Relaxed structures: Fm-3m NaBr(110) on Ibam Ba2ZnSb2(010)

6 cells of NaBr(110) on 3 of Ba2ZnSb2(010), with [1-1-2] along [100]; the film is strained by +2.5% and −0.1% in the plane and −0.9% along its normal. The learned potential PET-MAD placed the film on the substrate, for up to three pairs of terminations. DFT then relaxed up to 6 Å on each side of the interface, with the rest of the substrate held and the rest of the film rigid, and the same atoms of each slab alone.

The interface (48 Ba, 54 Br, 54 Na, 48 Sb and 24 Zn atoms), relaxed in r2SCAN+rVV10:
228
Lattice="0 7.2047 0 -20.9052 0 0 0 0 57.6" pbc="T T F"
Ba -17.415 1.533 6.598
Ba -10.447 1.533 6.598
Ba -3.479 1.533 6.598
Ba -20.902 5.69 6.597
Ba -13.934 5.69 6.597
Ba -6.965 5.69 6.597
Sb -20.901 2.134 6.943
Sb -13.932 2.134 6.943
Sb -6.964 2.134 6.943
Sb -17.417 5.096 6.943
Sb -10.448 5.096 6.943
Sb -3.48 5.096 6.943
Zn -19.158 3.612 8.514
Zn -15.676 3.614 8.515
Zn -12.19 3.612 8.514
Zn -8.707 3.614 8.515
Zn -5.222 3.612 8.514
Zn -1.739 3.614 8.515
Sb -17.415 2.128 10.031
Sb -10.446 2.128 10.031
Sb -3.478 2.128 10.031
Sb -20.9 5.089 10.033
Sb -13.931 5.089 10.033
Sb -6.963 5.089 10.033
Ba -20.899 1.453 10.442
Ba -13.93 1.453 10.442
Ba -6.962 1.453 10.442
Ba -17.419 5.762 10.445
Ba -10.451 5.762 10.445
Ba -3.482 5.762 10.445
Ba -17.421 2.139 13.613
Ba -10.453 2.139 13.613
Ba -3.484 2.139 13.613
Ba -13.937 5.066 13.613
Ba -6.968 5.066 13.613
Ba 0 5.066 13.613
Sb -13.937 1.48 13.986
Sb -6.968 1.48 13.986
Sb 0 1.48 13.986
Sb -17.421 5.725 13.986
Sb -10.453 5.725 13.986
Sb -3.484 5.725 13.986
Zn -19.163 0 15.552
Zn -15.679 0 15.552
Zn -12.195 0 15.552
Zn -8.71 0 15.552
Zn -5.226 0 15.552
Zn -1.742 0 15.552
Sb -17.421 1.48 17.117
Sb -10.453 1.48 17.117
Sb -3.484 1.48 17.117
Sb -13.937 5.725 17.117
Sb -6.968 5.725 17.117
Sb 0 5.725 17.117
Ba -13.937 2.139 17.491
Ba -6.968 2.139 17.491
Ba 0 2.139 17.491
Ba -17.421 5.066 17.491
Ba -10.453 5.066 17.491
Ba -3.484 5.066 17.491
Ba -17.421 1.464 20.7
Ba -10.453 1.464 20.7
Ba -3.484 1.464 20.7
Ba -13.937 5.741 20.7
Ba -6.968 5.741 20.7
Ba 0 5.741 20.7
Sb -13.937 2.123 21.073
Sb -6.968 2.123 21.073
Sb 0 2.123 21.073
Sb -17.421 5.082 21.073
Sb -10.453 5.082 21.073
Sb -3.484 5.082 21.073
Zn -19.163 3.602 22.639
Zn -15.679 3.602 22.639
Zn -12.195 3.602 22.639
Zn -8.71 3.602 22.639
Zn -5.226 3.602 22.639
Zn -1.742 3.602 22.639
Sb -17.421 2.123 24.204
Sb -10.453 2.123 24.204
Sb -3.484 2.123 24.204
Sb -13.937 5.082 24.204
Sb -6.968 5.082 24.204
Sb 0 5.082 24.204
Ba -13.937 1.464 24.578
Ba -6.968 1.464 24.578
Ba 0 1.464 24.578
Ba -17.421 5.741 24.578
Ba -10.453 5.741 24.578
Ba -3.484 5.741 24.578
Ba -10.429 2.075 27.718
Ba -3.499 2.057 27.833
Ba -17.454 2.249 27.787
Ba -6.952 4.919 27.767
Ba -20.9 5.096 27.834
Ba -13.984 5.163 27.761
Sb -6.957 1.284 28.117
Sb -13.926 1.595 28.061
Sb -10.528 5.619 28.096
Sb -0.044 1.516 28.223
Sb -3.453 5.627 28.212
Sb -17.415 5.886 28.172
Zn -12.219 0.028 29.635
Zn -8.75 7.019 29.614
Zn -15.64 0.192 29.694
Zn -5.222 7.027 29.737
Zn -19.186 0.125 29.751
Zn -1.758 7.167 29.797
Sb -10.439 1.385 31.102
Sb -7.076 5.453 31.221
Sb -3.561 1.386 31.309
Sb -17.342 1.735 31.27
Sb -20.86 5.738 31.306
Sb -13.912 6.012 31.341
Ba -13.875 2.413 31.425
Ba -10.515 4.937 31.534
Ba -7.038 1.807 31.599
Ba -17.382 5.369 31.637
Ba -0.029 2.099 31.812
Ba -3.501 5.013 31.796
Na -10.883 0.727 34.014
Br -12.301 3.239 34.314
Na -14.35 0.166 34.404
Br -1.768 3.5 34.435
Na -3.491 1.205 34.508
Na -17.464 2.774 34.49
Na -7.088 4.28 34.499
Na -0.08 5.796 34.511
Br -19.477 0.935 34.65
Br -8.324 1.675 34.637
Br -4.966 6.021 34.645
Br -16.144 5.278 34.66
Br -12.258 6.977 36.364
Br -15.691 1.899 36.473
Br -5.169 2.438 36.533
Na -13.985 4.396 36.462
Br -19.295 4.507 36.535
Na -6.87 0.081 36.594
Na -0.126 2.236 36.639
Na -10.341 2.633 36.606
Na -3.438 4.718 36.646
Br -8.712 5.005 36.613
Na -17.623 6.864 36.612
Br -1.777 7.084 36.565
Na -13.941 0.964 38.587
Na -3.525 1.103 38.626
Br -8.749 1.183 38.619
Na -17.458 3.39 38.586
Br -12.244 3.458 38.594
Na -6.982 3.568 38.592
Br -15.701 5.756 38.588
Na -0.037 5.853 38.631
Na -10.505 5.974 38.604
Br -19.202 1.024 38.654
Br -1.773 3.475 38.664
Br -5.237 5.936 38.659
Br -15.712 2.273 40.692
Na -10.486 2.273 40.692
Br -5.259 2.273 40.692
Na -0.033 2.273 40.692
Br -19.196 4.674 40.692
Na -13.97 4.674 40.692
Br -8.743 4.674 40.692
Na -3.517 4.674 40.692
Na -17.454 7.076 40.692
Br -12.228 7.076 40.692
Na -7.001 7.076 40.692
Br -1.775 7.076 40.692
Br -19.196 1.072 42.756
Na -13.97 1.072 42.756
Br -8.743 1.072 42.756
Na -3.517 1.072 42.756
Na -17.454 3.474 42.756
Br -12.228 3.474 42.756
Na -7.001 3.474 42.756
Br -1.775 3.474 42.756
Br -15.712 5.875 42.756
Na -10.486 5.875 42.756
Br -5.259 5.875 42.756
Na -0.033 5.875 42.756
Br -15.712 2.273 44.821
Na -10.486 2.273 44.821
Br -5.259 2.273 44.821
Na -0.033 2.273 44.821
Br -19.196 4.674 44.821
Na -13.97 4.674 44.821
Br -8.743 4.674 44.821
Na -3.517 4.674 44.821
Na -17.454 7.076 44.821
Br -12.228 7.076 44.821
Na -7.001 7.076 44.821
Br -1.775 7.076 44.821
Br -19.194 1.073 46.9
Na -13.972 1.074 46.853
Br -8.742 1.073 46.9
Na -3.52 1.074 46.853
Na -17.456 3.476 46.853
Br -12.226 3.475 46.9
Na -7.004 3.476 46.853
Br -1.773 3.475 46.9
Br -15.71 5.877 46.9
Na -10.488 5.877 46.853
Br -5.257 5.877 46.9
Na -0.035 5.877 46.853
Br -15.711 2.278 48.921
Br -5.259 2.278 48.921
Br -19.196 4.68 48.921
Br -8.743 4.68 48.921
Br -12.227 7.081 48.921
Br -1.775 7.081 48.921
Na -10.479 2.278 49.046
Na -0.026 2.278 49.046
Na -13.963 4.68 49.046
Na -3.511 4.68 49.046
Na -17.447 7.081 49.046
Na -6.995 7.081 49.046
Na -13.971 1.081 50.82
Na -3.518 1.081 50.82
Na -17.455 3.482 50.82
Na -7.003 3.482 50.82
Na -10.487 5.884 50.82
Na -0.034 5.884 50.82
Br -19.191 1.074 51.045
Br -8.738 1.074 51.045
Br -12.223 3.475 51.045
Br -1.77 3.475 51.045
Br -15.707 5.877 51.045
Br -5.254 5.877 51.045

The strained slab of Fm-3m NaBr(110) alone (54 Br and 54 Na atoms), relaxed in r2SCAN+rVV10:
108
Lattice="0 7.2047 0 -20.9052 0 0 0 0 30.24" pbc="T T F"
Br -19.194 1.077 6.833
Br -8.739 1.072 6.835
Br -12.229 3.478 6.829
Br -1.771 3.477 6.831
Br -15.719 5.877 6.837
Br -5.264 5.881 6.828
Na -3.518 1.076 7.049
Na -10.49 5.877 7.046
Na -13.98 1.072 7.052
Na -17.46 3.486 7.058
Na -7.006 3.477 7.051
Na -0.025 5.89 7.053
Na -10.486 2.28 8.821
Na -0.035 2.28 8.823
Na -13.968 4.683 8.825
Na -3.516 4.677 8.818
Na -17.463 7.082 8.841
Na -7 7.079 8.826
Br -15.715 2.275 8.958
Br -5.259 2.276 8.956
Br -19.203 4.677 8.96
Br -8.745 4.677 8.956
Br -12.231 7.082 8.955
Br -1.775 7.079 8.956
Br -19.188 1.07 10.983
Na -13.971 1.078 11.026
Br -8.743 1.069 10.983
Na -3.518 1.073 11.027
Na -17.459 3.476 11.029
Br -12.224 3.476 10.983
Na -7.004 3.472 11.026
Br -1.773 3.472 10.985
Br -15.71 5.874 10.984
Na -10.484 5.883 11.031
Br -5.258 5.874 10.984
Na -0.039 5.874 11.032
Br -15.712 2.273 13.059
Na -10.485 2.273 13.059
Br -5.259 2.273 13.059
Na -0.033 2.273 13.059
Br -19.196 4.675 13.059
Na -13.97 4.675 13.059
Br -8.743 4.675 13.059
Na -3.517 4.675 13.059
Na -17.454 7.076 13.059
Br -12.227 7.076 13.059
Na -7.001 7.076 13.059
Br -1.775 7.076 13.059
Br -19.196 1.072 15.123
Na -13.97 1.072 15.123
Br -8.743 1.072 15.123
Na -3.517 1.072 15.123
Na -17.454 3.474 15.123
Br -12.227 3.474 15.123
Na -7.001 3.474 15.123
Br -1.775 3.474 15.123
Br -15.712 5.876 15.123
Na -10.485 5.876 15.123
Br -5.259 5.876 15.123
Na -0.033 5.876 15.123
Br -15.712 2.273 17.188
Na -10.485 2.273 17.188
Br -5.259 2.273 17.188
Na -0.033 2.273 17.188
Br -19.196 4.675 17.188
Na -13.97 4.675 17.188
Br -8.743 4.675 17.188
Na -3.517 4.675 17.188
Na -17.454 7.076 17.188
Br -12.227 7.076 17.188
Na -7.001 7.076 17.188
Br -1.775 7.076 17.188
Na -13.972 1.074 19.22
Na -3.519 1.074 19.22
Na -17.456 3.476 19.22
Na -7.004 3.476 19.22
Na -10.488 5.878 19.22
Na -0.035 5.878 19.22
Br -19.194 1.074 19.267
Br -8.741 1.074 19.267
Br -12.226 3.475 19.267
Br -1.773 3.475 19.267
Br -15.71 5.877 19.267
Br -5.257 5.877 19.267
Br -15.711 2.278 21.288
Br -5.259 2.278 21.288
Br -19.195 4.68 21.288
Br -8.743 4.68 21.288
Br -12.227 7.081 21.288
Br -1.774 7.081 21.288
Na -10.479 2.278 21.413
Na -0.026 2.278 21.413
Na -13.963 4.68 21.413
Na -3.51 4.68 21.413
Na -17.447 7.082 21.413
Na -6.995 7.082 21.413
Na -13.971 1.081 23.187
Na -3.518 1.081 23.187
Na -17.455 3.483 23.187
Na -7.003 3.483 23.187
Na -10.487 5.884 23.187
Na -0.034 5.884 23.187
Br -19.191 1.074 23.412
Br -8.738 1.074 23.412
Br -12.222 3.475 23.412
Br -1.77 3.475 23.412
Br -15.707 5.877 23.412
Br -5.254 5.877 23.412
